Relaxed structures from a DFT study of these cases:
- an O vacancy with added N near the interface of amorphous HfO2 on amorphous In2O3
- an O vacancy near the interface of amorphous HfO2 on amorphous In2O3

They can include metastable forms and reference structures, such as a clean host or a free molecule. Learned potentials proposed many of the starting structures, and made any amorphous part.

A periodic cell (Hf40In52NO157, charge +2, net moment 1 μB), relaxed in HSE06:
250
Lattice="11 0 0 0 11 0 0 0 26.2338" pbc="T T T"
O 10.862 9.502 0.023
Hf 7.712 8.142 0.22
Hf 5.615 5.47 0.322
O 9.512 7.184 0.298
O 5.787 9.478 0.307
O 10.976 4.533 0.375
In 1.8 5.641 0.459
O 3.902 6.414 0.501
In 9.799 0.234 0.648
O 1.014 0.826 0.611
O 7.691 0.898 0.758
O 2.67 3.649 0.996
O 2.725 9.648 1.149
In 4.254 8.269 1.33
In 5.683 0.347 1.413
In 0.704 2.886 1.438
O 3.731 1.259 1.612
O 6.508 7.133 1.601
O 8.633 9.373 1.672
In 10.722 8.283 1.872
O 9.864 1.951 1.964
In 7.89 2.827 2.025
O 1.458 7.099 2.037
O 5.545 4.604 2.111
In 2.072 0.127 2.474
O 6.058 2.014 2.665
In 4.165 3.061 2.665
O 0.867 4.607 2.908
O 0.211 10.075 3.085
O 8.162 4.649 3.163
O 4.265 7.48 3.346
In 7.48 9.243 3.335
O 5.604 10.195 3.283
O 1.269 1.872 3.353
In 6.318 6.03 3.433
In 10.098 5.334 3.603
In 2.355 6.375 3.715
O 9.995 7.423 3.716
In 10.215 1.432 4.016
O 8.189 1.956 4.093
O 3.421 4.491 4.108
O 7.121 7.615 4.453
In 6.283 0.939 4.592
O 4.255 2.008 4.643
In 1.542 3.537 4.629
O 2.64 10.506 4.556
In 4.219 9.023 4.823
O 10.362 3.382 4.95
In 0.749 9.49 5.022
O 7.87 10.424 4.976
In 8.05 3.711 5.238
O 2.23 7.965 5.208
O 6.269 5.085 5.382
O 1.197 5.53 5.486
O 9.152 5.475 5.65
In 8.876 7.489 5.594
O 10.649 0.396 5.768
In 4.72 3.706 5.779
In 3.153 0.859 6.125
O 6.599 2.463 6.19
O 5.07 10.748 6.191
O 1.764 2.534 6.465
O 10.332 8.794 6.471
O 4.628 7.968 6.637
In 8.961 10.44 6.696
In 10.699 4.669 6.816
In 2.47 6.641 6.876
O 4.015 5.216 7.079
In 5.883 6.329 7.176
O 7.587 7.838 7.207
O 4.147 2.337 7.477
In 0.272 1.478 7.588
O 9.791 2.98 7.743
O 1.827 10.878 7.65
In 5.942 1.366 7.844
In 5.708 9.355 7.866
O 7.391 10.819 8.043
O 1.346 4.998 8.125
In 2.79 3.602 8.395
O 9.653 5.77 8.411
O 1.57 7.631 8.422
O 7.026 5.123 8.646
In 0.467 9.314 8.606
O 10.056 10.885 8.556
O 4.675 10.898 9.025
In 8.108 7.057 9.102
O 5.97 7.715 9.155
O 1.467 2.104 9.361
In 8.991 3.95 9.424
In 0.406 6.261 9.547
In 2.693 0.341 9.613
O 6.462 2.187 9.69
O 4.003 4.529 9.797
O 10.004 8.077 9.783
In 8.5 0.137 10.006
In 5.948 4.157 10.156
O 1.52 9.841 10.412
O 9.349 1.996 10.586
O 10.644 4.606 10.601
O 6.777 10.087 10.68
In 5.51 0.733 10.947
In 0.39 2.704 11.116
O 7.766 4.293 11.248
In 5.862 8.248 11.193
O 7.735 7.183 11.304
O 3.572 1.139 11.359
O 3.954 7.498 11.388
In 3.359 5.544 11.481
O 1.387 6.615 11.453
O 2.088 3.917 11.831
In 9.578 8.255 11.787
In 2.139 8.548 11.893
O 9.068 10.287 11.965
In 8.343 2.594 12.428
O 6.83 1.182 12.451
N 5.234 4.543 12.479
O 0.872 1.446 12.779
In 0.422 5.255 12.803
In 7.923 5.641 12.892
In 2.901 2.321 13.007
O 10.217 3.603 12.971
O 4.784 3.433 13.089
O 0.205 8.902 13.068
O 9.711 6.682 13.178
O 5.878 8.93 13.192
In 7.326 10.38 13.382
In 10.465 10.859 13.447
O 3.118 9.128 13.582
O 9.239 1.509 14.024
O 7.391 3.72 14.114
O 4.097 6.109 14.212
O 1.582 3.886 14.342
O 6.842 6.259 14.5
O 0.928 6.406 14.525
O 3.649 1.146 14.573
Hf 0.113 2.587 14.672
Hf 4.58 8.179 14.729
O 8.965 9.404 14.726
Hf 5.497 4.572 14.76
Hf 10.589 7.859 14.914
In 2.303 10.527 14.869
O 6.973 0.449 15.19
O 0.509 0.51 15.169
Hf 2.512 5.536 15.505
Hf 7.98 2.336 15.614
O 9.717 3.677 15.672
O 1.12 8.85 15.662
O 3.697 3.951 15.871
O 6.209 8.504 15.853
O 3.941 9.856 16.014
O 9.344 6.584 16.147
Hf 4.98 0.739 16.169
O 5.982 2.723 16.196
O 3.334 7.305 16.273
Hf 7.272 6.982 16.43
O 9.176 1.038 16.621
O 0.935 2.445 16.614
O 5.822 5.49 16.624
Hf 8.226 10.247 16.592
O 10.203 9.823 17.214
Hf 9.438 4.805 17.287
O 1.791 5.119 17.34
Hf 2.247 8.584 17.364
Hf 0.111 0.756 17.481
O 8.062 3.34 17.488
O 6.291 10.794 17.464
O 3.75 1.279 17.619
Hf 2.597 3.159 17.622
O 8.032 8.468 17.696
O 1.718 10.518 17.756
Hf 6.268 4.109 17.962
O 0.665 7.54 18.109
O 7.713 5.734 18.207
O 4.425 3.58 18.512
O 10.648 4.501 18.768
Hf 10 8.687 18.893
O 8.417 10.492 18.886
O 1.532 1.695 18.965
O 10.111 1.592 19.097
Hf 6.559 9.753 19.13
O 3.193 9.074 19.152
O 5.889 7.887 19.325
Hf 2.971 0.202 19.356
Hf 1.236 5.866 19.354
O 2.15 3.928 19.599
O 3.162 6.316 19.577
O 9.033 7.285 19.946
O 4.975 10.753 19.926
O 6.179 4.524 20.048
Hf 0.265 2.966 20.137
Hf 7.167 6.458 20.225
O 10.533 9.988 20.291
Hf 8.935 0.665 20.476
Hf 4.123 3.721 20.494
Hf 4.043 7.733 20.483
O 7.213 1.848 20.644
O 0.48 7.5 20.595
O 3.725 1.755 20.746
O 7.16 10.277 21.099
O 0.315 4.957 21.154
O 1.98 10.775 21.198
O 8.454 5.178 21.291
O 9.601 2.53 21.378
O 5.489 6.72 21.475
Hf 5.632 0.826 21.555
Hf 0.874 9.138 21.746
Hf 9.913 6.578 21.84
Hf 7.465 3.546 21.855
O 1.12 2.503 21.977
O 3.208 4.728 21.967
O 7.804 7.612 22.047
O 2.796 8.114 22.017
O 5.385 2.913 22.146
O 9.304 0.157 22.413
O 10.024 8.554 22.651
Hf 2.469 1.095 22.817
O 4.265 10.99 22.756
Hf 8.04 9.584 22.902
Hf 1.331 4.473 22.984
O 0.713 6.51 23.137
O 6.456 4.84 23.187
Hf 10.228 1.808 23.311
Hf 6.426 6.86 23.373
O 6.78 0.365 23.56
O 8.207 2.831 23.555
Hf 4.442 4.407 23.603
O 6.146 8.884 23.655
O 0.811 0.619 23.803
O 3.012 2.832 23.814
O 1.165 9.063 23.832
O 9.31 6.279 23.924
O 4.52 6.458 23.919
O 10.777 3.677 23.975
Hf 2.607 7.335 23.984
O 2.487 5.239 24.497
Hf 5.007 10.336 24.553
Hf 10.468 7.893 24.691
O 8.575 9.018 24.811
O 3.115 0.447 24.89
O 3.511 8.93 24.944
O 9.355 1.166 25.061
Hf 7.416 1.78 25.111
In 9.404 4.705 25.293
O 6.879 6.585 25.386
O 4.979 3.886 25.497
O 5.463 1.139 25.619
O 1.264 7.363 25.59
Hf 1.766 10.106 25.577
In 3.536 2.256 25.875
O 7.816 3.637 26.22

A periodic cell (Hf40In52NO157, charge +1), relaxed in HSE06:
250
Lattice="11 0 0 0 11 0 0 0 26.2338" pbc="T T T"
O 10.867 9.508 0.015
Hf 7.711 8.149 0.21
Hf 5.588 5.497 0.314
O 9.51 7.19 0.294
O 5.795 9.489 0.291
O 10.975 4.547 0.368
In 1.793 5.659 0.47
O 3.884 6.445 0.511
In 9.81 0.241 0.649
O 1.02 0.838 0.601
O 7.701 0.899 0.757
O 2.675 3.667 0.989
O 2.739 9.664 1.14
In 5.691 0.364 1.403
In 0.712 2.904 1.425
In 4.273 8.294 1.353
O 3.737 1.278 1.606
O 6.489 7.159 1.604
O 8.632 9.377 1.661
O 9.867 1.975 1.946
In 10.708 8.297 1.873
In 7.894 2.849 2.024
O 1.444 7.124 2.038
O 5.549 4.621 2.099
In 2.075 0.141 2.465
O 6.068 2.032 2.656
In 4.174 3.074 2.664
O 0.876 4.638 2.9
O 0.202 10.096 3.058
O 8.168 4.67 3.168
O 5.603 10.206 3.242
O 1.281 1.906 3.326
In 7.467 9.246 3.315
In 6.339 6.018 3.438
O 4.249 7.498 3.358
In 10.103 5.357 3.611
In 2.349 6.398 3.713
O 9.961 7.439 3.712
In 10.229 1.478 3.993
O 8.198 1.983 4.092
O 3.437 4.496 4.104
O 7.093 7.63 4.444
O 2.626 10.534 4.53
In 6.286 0.941 4.587
O 4.288 1.998 4.64
In 1.553 3.563 4.624
In 4.193 9.03 4.838
O 10.368 3.434 4.93
In 0.73 9.535 5.011
O 7.857 10.437 4.952
O 2.203 8.006 5.195
In 8.068 3.717 5.269
O 6.285 5.058 5.39
O 1.22 5.57 5.47
In 8.833 7.525 5.603
O 10.668 0.441 5.725
O 9.146 5.511 5.681
In 4.733 3.687 5.788
In 3.166 0.855 6.129
O 5.043 10.67 6.144
O 6.632 2.424 6.214
O 1.798 2.537 6.424
O 10.28 8.845 6.439
O 4.549 7.912 6.663
In 8.959 10.532 6.666
In 10.723 4.76 6.81
In 2.529 6.696 6.868
O 4.029 5.192 7.08
In 5.872 6.287 7.237
O 7.494 7.791 7.19
O 4.174 2.321 7.477
In 0.315 1.547 7.571
O 1.848 10.893 7.631
O 9.811 3.071 7.702
In 5.681 9.345 7.847
In 5.987 1.38 7.91
O 7.384 10.768 8.043
O 1.429 4.99 8.057
O 10.094 0.016 8.446
O 1.48 7.653 8.372
In 2.892 3.629 8.469
O 9.721 5.921 8.494
In 0.404 9.358 8.581
O 7.067 5.133 8.702
O 4.692 10.904 9.021
In 8.074 7.135 9.123
O 5.909 7.726 9.17
O 1.52 2.133 9.357
In 9.025 3.978 9.403
In 0.545 6.154 9.516
In 2.714 0.35 9.605
O 6.455 2.216 9.73
O 9.576 8.65 9.706
O 4.058 4.602 9.832
In 8.624 10.838 10.029
In 6.014 4.166 10.289
O 1.472 9.888 10.385
O 10.753 4.484 10.507
O 9.403 1.815 10.616
O 6.74 10.074 10.749
In 5.536 0.77 10.987
In 0.391 2.61 11.134
O 7.967 4.253 11.224
In 5.795 8.236 11.198
O 3.579 1.204 11.345
O 7.704 7.153 11.299
O 3.795 7.503 11.328
O 0.746 6.976 11.394
In 3.615 5.503 11.702
In 9.702 8.149 11.746
O 2.076 4.139 11.87
In 2.055 8.584 11.887
O 9.044 10.173 12.072
In 8.377 2.532 12.389
N 5.395 4.577 12.388
O 6.834 1.159 12.518
In 0.377 5.279 12.733
O 0.944 1.425 12.807
O 10.285 3.56 12.948
In 7.845 5.615 12.857
In 2.953 2.407 13.036
O 4.857 3.387 13.092
O 0.207 8.929 13.145
O 9.636 6.662 13.236
O 5.835 8.858 13.202
In 7.3 10.307 13.368
In 10.433 10.839 13.492
O 3.099 9.106 13.568
O 9.262 1.506 14.03
O 7.432 3.708 14.125
O 4.055 6.095 14.186
O 1.647 3.814 14.362
O 6.819 6.249 14.504
O 0.929 6.367 14.473
O 3.662 1.12 14.573
Hf 0.142 2.571 14.671
Hf 5.502 4.543 14.693
Hf 4.545 8.152 14.75
O 8.95 9.342 14.799
In 2.291 10.518 14.835
Hf 10.568 7.826 14.917
O 6.981 0.403 15.19
O 0.509 0.493 15.193
Hf 2.499 5.501 15.492
Hf 7.983 2.313 15.59
O 9.745 3.658 15.675
O 1.11 8.814 15.677
O 3.706 3.942 15.9
O 6.165 8.47 15.878
O 3.894 9.823 16.024
Hf 4.979 0.727 16.156
O 5.979 2.68 16.186
O 9.346 6.558 16.172
O 3.325 7.261 16.285
Hf 7.259 6.958 16.42
O 9.177 1.022 16.622
O 0.942 2.427 16.632
O 5.819 5.463 16.607
Hf 8.225 10.231 16.6
O 10.204 9.816 17.24
Hf 9.438 4.78 17.281
O 1.766 5.1 17.333
Hf 2.254 8.579 17.35
Hf 0.11 0.742 17.485
O 8.055 3.323 17.466
O 6.274 10.765 17.464
O 3.744 1.257 17.614
Hf 2.604 3.148 17.612
O 8.021 8.451 17.71
O 1.708 10.5 17.782
Hf 6.258 4.087 17.936
O 0.672 7.528 18.119
O 7.7 5.712 18.205
O 4.43 3.542 18.522
O 10.639 4.488 18.78
Hf 10.006 8.667 18.892
O 8.405 10.488 18.892
O 1.532 1.679 18.983
O 10.107 1.584 19.1
Hf 6.555 9.737 19.125
O 3.199 9.055 19.159
Hf 1.234 5.852 19.344
O 5.883 7.871 19.337
Hf 2.97 0.189 19.351
O 2.15 3.917 19.596
O 3.165 6.289 19.58
O 9.041 7.253 19.942
O 4.976 10.751 19.923
O 6.178 4.509 20.042
Hf 0.267 2.955 20.134
Hf 7.167 6.436 20.207
O 10.526 9.972 20.296
Hf 8.934 0.654 20.474
Hf 4.123 3.715 20.493
Hf 4.042 7.711 20.482
O 7.215 1.84 20.647
O 0.483 7.489 20.6
O 3.721 1.748 20.758
O 7.153 10.271 21.103
O 0.317 4.951 21.159
O 1.981 10.764 21.204
O 8.447 5.171 21.301
O 9.603 2.523 21.379
Hf 5.63 0.819 21.547
O 5.491 6.694 21.48
Hf 0.875 9.129 21.743
Hf 9.912 6.57 21.836
Hf 7.463 3.536 21.855
O 1.12 2.496 21.982
O 3.208 4.725 21.97
O 7.805 7.613 22.037
O 2.799 8.098 22.02
O 5.385 2.909 22.147
O 9.307 0.15 22.414
O 10.024 8.547 22.65
Hf 2.476 1.09 22.813
O 4.271 10.983 22.755
Hf 8.039 9.578 22.896
Hf 1.333 4.471 22.985
O 0.706 6.504 23.147
O 6.462 4.827 23.201
Hf 10.235 1.802 23.305
Hf 6.439 6.848 23.364
O 6.787 0.353 23.566
O 8.214 2.823 23.552
Hf 4.444 4.405 23.603
O 6.149 8.873 23.656
O 0.82 0.614 23.805
O 3.015 2.831 23.815
O 1.166 9.059 23.827
O 9.297 6.279 23.922
O 4.531 6.453 23.936
O 10.779 3.671 23.977
Hf 2.613 7.333 23.986
O 2.489 5.24 24.497
Hf 5.016 10.334 24.553
Hf 10.469 7.891 24.687
O 8.578 9.019 24.807
O 3.124 0.449 24.889
O 3.513 8.932 24.932
O 9.366 1.16 25.057
Hf 7.428 1.773 25.109
In 9.403 4.702 25.283
O 6.881 6.584 25.39
O 4.973 3.898 25.503
O 5.469 1.149 25.613
O 1.266 7.369 25.588
Hf 1.771 10.107 25.567
In 3.537 2.262 25.873
O 7.831 3.626 26.214

A periodic cell (Hf40In52NO157, charge +1), relaxed in HSE06:
250
Lattice="11 0 0 0 11 0 0 0 26.2338" pbc="T T T"
O 10.916 9.526 0.057
Hf 5.447 5.617 0.247
Hf 7.738 8.205 0.248
O 9.531 7.232 0.339
O 5.846 9.547 0.261
O 10.978 4.567 0.374
In 9.848 0.264 0.623
O 1.089 0.873 0.577
O 3.781 6.584 0.596
O 7.755 0.897 0.729
In 1.724 5.732 0.746
O 2.711 3.721 0.998
O 2.807 9.722 1.158
In 5.754 0.426 1.375
In 0.76 2.922 1.39
In 4.363 8.394 1.474
O 3.801 1.336 1.591
O 6.442 7.341 1.672
O 8.688 9.417 1.695
O 9.927 1.993 1.893
In 7.972 2.906 1.983
O 5.54 4.762 2.048
In 10.715 8.41 1.962
O 1.455 7.288 2.214
In 2.154 0.205 2.473
O 6.124 2.138 2.584
In 4.214 3.182 2.628
O 0.946 4.761 2.841
O 8.209 4.742 3.139
O 0.287 10.184 3.129
O 5.701 10.27 3.204
O 1.353 1.989 3.294
In 6.439 6.091 3.41
In 7.536 9.26 3.365
O 4.292 7.631 3.477
In 10.162 5.431 3.625
O 9.923 7.5 3.743
In 10.303 1.513 3.938
In 2.423 6.553 3.859
O 8.276 2.031 4.023
O 3.451 4.639 4.114
In 6.365 1.043 4.496
O 2.767 10.589 4.5
O 4.324 2.158 4.555
In 1.574 3.662 4.606
O 7.144 7.68 4.558
O 10.414 3.514 4.797
In 4.329 9.152 4.947
O 7.97 10.507 4.929
In 0.903 9.648 5.092
In 8.159 3.776 5.23
O 6.31 5.196 5.358
O 2.335 8.081 5.414
O 1.206 5.631 5.534
O 10.814 0.503 5.665
In 4.74 3.859 5.736
O 9.183 5.547 5.699
In 8.929 7.572 5.7
In 3.284 0.988 6.053
O 6.671 2.581 6.058
O 5.219 10.916 6.061
O 1.874 2.611 6.387
O 10.399 8.901 6.45
In 9.122 10.649 6.596
O 4.816 8.232 6.807
In 10.714 4.798 6.938
In 2.452 6.66 7.029
O 4.12 5.362 7.137
In 5.949 6.481 7.069
O 4.276 2.51 7.373
O 7.59 7.902 7.364
In 0.464 1.515 7.535
O 9.868 2.922 7.484
O 2.009 10.942 7.479
In 6.065 1.519 7.709
O 7.571 0.018 7.928
In 6.013 9.531 7.903
O 1.512 4.918 8.137
O 10.168 6.387 8.24
O 7.597 4.808 8.404
O 10.25 10.969 8.411
In 2.934 3.546 8.522
In 0.296 9.091 8.592
O 1.672 7.598 8.656
O 4.742 0.092 8.8
In 8.345 6.826 9.078
In 8.751 3.24 9.228
O 6.045 6.687 9.253
O 1.57 2.092 9.397
In 2.693 0.217 9.489
O 6.674 2.326 9.526
In 0.643 5.925 9.738
O 9.547 8.68 9.733
In 6.088 4.539 9.826
In 8.736 10.686 9.948
O 6.673 9.724 10.04
O 4.151 4.069 10.104
O 10.29 4.315 10.101
O 1.339 9.915 10.34
In 5.676 0.635 10.641
O 9.314 1.707 10.65
O 3.688 7.765 10.959
In 5.965 7.93 10.97
In 0.314 2.822 11.107
O 7.949 7.018 11.216
O 3.711 0.735 11.258
O 7.405 4.217 11.436
O 1.597 4.616 11.444
O 0.507 7.061 11.482
In 9.678 8.161 11.825
In 1.959 8.611 11.812
In 3.571 4.952 11.95
N 4.342 6.88 11.957
O 8.912 10.137 12.053
O 6.77 0.96 12.303
In 8.185 2.504 12.381
O 1.05 1.672 12.741
O 5.881 8.845 12.832
In 3.158 1.795 12.909
O 10.101 3.699 12.874
In 7.883 5.604 12.886
In 0.269 5.454 13.009
O 4.437 3.372 13.053
O 0.191 8.986 13.281
O 9.528 6.743 13.437
In 7.181 10.242 13.433
O 3.088 8.869 13.545
In 10.268 10.79 13.585
O 9.244 1.542 13.993
Hf 4.637 7.644 14.087
O 7.222 3.451 14.191
O 3.901 5.663 14.168
O 1.444 4.057 14.254
O 6.413 6.019 14.255
O 3.762 0.782 14.576
Hf 0.138 2.619 14.572
O 8.836 9.409 14.715
Hf 5.284 4.147 14.793
O 0.74 6.437 14.843
In 2.302 10.27 14.844
O 0.582 0.512 15.097
O 6.939 0.352 15.213
Hf 10.433 7.955 15.21
O 6.021 8.338 15.384
Hf 2.398 5.473 15.574
Hf 7.963 2.205 15.659
O 9.68 3.586 15.692
O 1.127 8.87 15.813
O 3.538 3.732 15.928
O 9.021 6.47 16.13
O 3.338 7.218 16.108
Hf 4.904 0.576 16.312
O 5.905 2.578 16.275
Hf 6.992 6.893 16.309
O 3.676 9.923 16.472
O 9.239 0.797 16.611
O 0.948 2.449 16.565
O 5.727 5.297 16.57
Hf 8.14 10.077 16.609
O 9.879 8.987 17.001
Hf 9.332 4.767 17.284
Hf 2.417 8.524 17.344
Hf 0.159 0.827 17.452
O 8.032 3.23 17.508
O 1.844 5.054 17.452
O 6.33 10.837 17.548
O 7.331 8.408 17.575
O 3.66 1.227 17.724
Hf 2.592 3.095 17.689
Hf 6.245 4.022 17.998
O 0.788 7.42 18.143
O 1.308 10.291 18.102
O 7.588 5.653 18.229
O 4.406 3.541 18.559
O 10.613 4.48 18.745
O 8.557 10.223 18.836
O 10.077 1.559 19.043
O 1.488 1.669 18.957
Hf 10.259 8.627 19.002
Hf 6.569 9.655 19.145
O 3.189 8.987 19.249
Hf 2.912 0.106 19.413
Hf 1.268 5.812 19.369
O 5.824 7.858 19.541
O 2.133 3.863 19.676
O 3.203 6.224 19.669
O 9.055 7.291 19.841
O 4.963 10.711 19.919
Hf 0.227 2.954 20.132
O 6.17 4.477 20.092
Hf 7.165 6.417 20.23
Hf 8.962 0.561 20.44
O 10.547 9.998 20.436
Hf 4.11 3.686 20.534
O 7.229 1.795 20.609
O 0.482 7.538 20.63
Hf 4.034 7.648 20.618
O 3.689 1.704 20.786
O 7.21 10.247 21.057
O 0.3 4.963 21.162
O 9.604 2.477 21.336
O 8.46 5.164 21.297
O 2.006 10.726 21.256
Hf 5.639 0.784 21.52
O 5.503 6.609 21.614
Hf 7.471 3.498 21.827
Hf 9.908 6.582 21.864
Hf 0.897 9.13 21.867
O 1.11 2.488 21.985
O 3.229 4.723 21.993
O 7.846 7.597 22.007
O 5.399 2.868 22.138
O 2.787 8.033 22.155
O 9.286 0.156 22.408
O 10.034 8.546 22.711
O 4.295 10.953 22.748
Hf 2.521 1.097 22.82
Hf 8.052 9.572 22.91
Hf 1.339 4.481 22.999
O 6.512 4.765 23.244
O 0.63 6.474 23.213
Hf 10.267 1.781 23.268
Hf 6.576 6.782 23.432
O 6.808 0.303 23.537
O 8.247 2.769 23.499
Hf 4.469 4.409 23.621
O 6.185 8.819 23.655
O 0.848 0.557 23.759
O 3.037 2.832 23.827
O 9.187 6.294 23.927
O 1.177 9.004 23.935
O 10.784 3.656 23.972
Hf 2.651 7.302 24.134
O 4.663 6.408 24.172
O 2.54 5.236 24.453
Hf 5.06 10.317 24.551
Hf 10.477 7.876 24.754
O 8.597 9.04 24.833
O 3.164 0.461 24.876
O 9.416 1.133 25.019
O 3.544 8.943 24.968
Hf 7.476 1.759 25.084
In 9.427 4.696 25.265
O 4.972 3.921 25.537
O 6.935 6.59 25.493
O 5.512 1.17 25.568
Hf 1.821 10.141 25.603
O 1.251 7.287 25.665
In 3.569 2.277 25.878
O 7.917 3.564 26.163

A periodic cell (Hf40In52NO157, net moment 1 μB), relaxed in HSE06:
250
Lattice="11 0 0 0 11 0 0 0 26.2338" pbc="T T T"
O 10.876 9.494 0.027
Hf 7.717 8.12 0.243
O 9.52 7.165 0.297
O 5.795 9.461 0.291
O 0.004 4.537 0.396
Hf 5.56 5.514 0.355
O 3.865 6.464 0.536
In 9.839 0.233 0.639
O 1.05 0.846 0.579
In 1.791 5.679 0.575
O 7.742 0.846 0.744
O 2.717 3.67 0.996
O 2.749 9.697 1.11
In 5.734 0.349 1.401
In 0.764 2.9 1.43
In 4.251 8.311 1.398
O 3.785 1.281 1.61
O 6.498 7.139 1.637
O 8.641 9.32 1.703
O 9.905 1.96 1.921
In 10.714 8.312 1.912
In 7.947 2.854 2.041
O 5.574 4.617 2.126
O 1.484 7.208 2.076
In 2.109 0.153 2.458
O 6.12 2.026 2.632
In 4.204 3.074 2.7
O 0.998 4.725 2.902
O 8.303 4.726 2.957
O 0.215 10.145 3.067
O 5.642 10.216 3.248
O 1.355 1.943 3.301
In 6.59 5.898 3.442
O 4.184 7.59 3.377
In 7.467 9.207 3.364
In 10.162 5.32 3.629
In 2.35 6.448 3.786
O 10.059 7.427 3.764
In 10.281 1.46 3.949
O 8.247 2.036 4.117
O 3.49 4.507 4.166
O 7.195 7.559 4.468
O 2.652 10.565 4.52
In 6.337 0.965 4.571
O 4.359 2.008 4.652
In 1.584 3.602 4.659
O 10.445 3.423 4.808
In 4.193 9.056 4.877
In 0.768 9.573 5.029
O 7.881 10.457 4.953
O 2.215 8.04 5.293
O 6.423 4.989 5.414
In 8.294 3.56 5.574
O 1.279 5.58 5.558
O 10.694 0.456 5.693
O 9.219 5.466 5.664
In 8.955 7.492 5.654
In 4.798 3.716 5.808
In 3.196 0.87 6.135
O 6.684 2.361 6.245
O 5.06 10.67 6.176
O 1.819 2.537 6.432
O 10.337 8.887 6.456
O 4.608 7.905 6.65
In 8.979 10.537 6.668
In 10.762 4.919 6.99
In 2.604 6.724 6.985
O 4.157 5.197 7.2
In 5.995 6.315 7.176
O 7.567 7.824 7.181
O 9.63 3.096 7.437
In 0.329 1.563 7.532
O 4.204 2.337 7.456
O 1.878 10.9 7.624
In 5.981 1.345 7.891
In 5.701 9.315 7.892
O 1.554 5.016 8.125
O 7.388 10.739 8.07
O 10.043 6.407 8.288
O 10.113 0.088 8.388
In 2.946 3.599 8.517
O 1.647 7.682 8.545
O 7.241 5.104 8.617
In 0.382 9.291 8.589
O 4.693 10.933 9.019
In 8.254 7.14 9.077
O 5.937 7.648 9.13
In 8.717 3.486 9.346
O 1.505 2.152 9.359
In 2.664 0.348 9.612
O 6.595 2.324 9.63
In 0.657 6.067 9.681
O 9.571 8.842 9.686
O 10.473 4.336 9.971
In 8.617 10.773 9.995
O 4.033 4.196 10.13
In 6.04 4.385 10.22
O 1.378 9.964 10.434
O 9.332 1.772 10.615
O 6.69 9.974 10.82
In 5.585 0.757 10.88
In 0.367 2.882 11.09
O 7.952 7.245 11.158
In 5.691 8.006 11.2
O 3.621 1.129 11.337
O 7.889 4.202 11.269
O 3.561 7.425 11.279
O 0.461 7.138 11.429
O 1.667 4.721 11.533
N 5.824 5.888 11.787
In 9.69 8.249 11.799
In 3.629 5.408 11.878
In 1.983 8.591 11.871
O 9.041 10.264 12.068
In 8.293 2.542 12.411
O 6.749 1.152 12.498
O 0.986 1.607 12.727
In 7.747 5.796 12.766
O 10.245 3.685 12.865
In 0.251 5.504 12.948
In 3.072 2.236 13.03
O 4.434 3.75 13.084
O 5.81 8.749 13.202
In 10.514 0 13.306
O 0.194 9.047 13.275
In 7.225 10.255 13.259
O 9.526 6.781 13.393
O 3.095 9.106 13.543
O 9.291 1.566 14.001
O 7.202 3.478 14.129
O 1.596 3.963 14.236
O 4.037 6.106 14.171
O 3.666 1.039 14.601
Hf 0.135 2.669 14.597
O 6.816 5.988 14.624
O 0.812 6.472 14.714
Hf 4.51 8.131 14.716
O 8.748 9.291 14.705
Hf 5.417 4.365 14.79
In 2.26 10.46 14.835
O 0.52 0.562 15.111
Hf 10.457 8.043 15.124
O 6.92 0.375 15.158
Hf 2.452 5.529 15.513
Hf 7.95 2.239 15.596
O 9.691 3.656 15.638
O 1.196 8.867 15.722
O 6.148 8.408 15.848
O 3.614 3.886 15.919
O 3.87 9.789 16.07
Hf 4.944 0.648 16.195
O 5.917 2.632 16.243
O 9.266 6.564 16.287
O 3.323 7.225 16.313
Hf 7.16 6.855 16.453
Hf 8.111 10.113 16.5
O 9.154 0.873 16.585
O 0.906 2.455 16.596
O 5.7 5.381 16.704
O 10.072 9.434 16.928
Hf 9.407 4.76 17.279
Hf 0.097 0.775 17.398
O 8.041 3.266 17.45
O 1.754 5.078 17.356
Hf 2.264 8.549 17.39
O 6.26 10.731 17.475
O 3.68 1.191 17.624
Hf 2.582 3.146 17.636
O 7.855 8.402 17.755
O 1.544 10.443 17.877
Hf 6.244 4.011 17.99
O 0.662 7.509 18.136
O 7.656 5.633 18.244
O 4.409 3.457 18.556
O 10.621 4.461 18.777
Hf 9.915 8.63 18.816
O 8.483 10.401 18.826
O 1.518 1.696 18.945
O 10.106 1.551 19.047
Hf 6.58 9.685 19.121
O 3.192 9.067 19.187
Hf 2.938 0.172 19.372
Hf 1.212 5.839 19.363
O 5.853 7.85 19.381
O 2.144 3.913 19.626
O 3.138 6.313 19.565
O 9.044 7.209 19.917
O 4.982 10.729 19.92
Hf 0.257 2.934 20.128
O 6.145 4.466 20.081
Hf 7.149 6.402 20.228
O 10.503 9.896 20.255
Hf 8.962 0.592 20.441
Hf 4.108 3.661 20.525
Hf 4.03 7.696 20.509
O 7.226 1.791 20.622
O 0.495 7.42 20.649
O 3.681 1.7 20.791
O 7.201 10.23 21.065
O 0.295 4.905 21.174
O 1.939 10.745 21.212
O 9.616 2.46 21.347
O 8.438 5.127 21.294
Hf 5.648 0.766 21.548
O 5.478 6.665 21.505
Hf 0.85 9.092 21.738
Hf 7.448 3.49 21.845
Hf 9.909 6.526 21.846
O 1.116 2.466 21.987
O 3.212 4.706 21.979
O 7.806 7.568 22.028
O 2.782 8.074 22.043
O 5.386 2.845 22.148
O 9.338 0.1 22.387
O 10.015 8.505 22.652
O 4.272 10.933 22.744
Hf 2.496 1.067 22.813
Hf 8.051 9.542 22.896
Hf 1.333 4.439 23.004
O 6.454 4.788 23.194
O 0.683 6.454 23.178
Hf 10.249 1.765 23.285
Hf 6.453 6.811 23.387
O 6.794 0.307 23.528
O 8.223 2.756 23.513
Hf 4.437 4.395 23.63
O 6.152 8.838 23.638
O 0.842 0.584 23.82
O 3.019 2.813 23.822
O 1.143 9.021 23.836
O 9.273 6.245 23.928
O 10.777 3.631 23.99
O 4.542 6.439 23.966
Hf 2.604 7.304 24.009
O 2.505 5.215 24.494
Hf 5.025 10.299 24.553
Hf 10.467 7.857 24.703
O 8.57 8.982 24.81
O 3.155 0.444 24.881
O 3.501 8.925 24.917
O 9.385 1.101 25.024
Hf 7.459 1.742 25.108
In 9.432 4.689 25.313
O 6.876 6.557 25.416
O 4.991 3.899 25.525
Hf 1.768 10.121 25.545
O 5.504 1.121 25.599
O 1.259 7.322 25.603
In 3.571 2.249 25.888
O 7.889 3.55 26.183
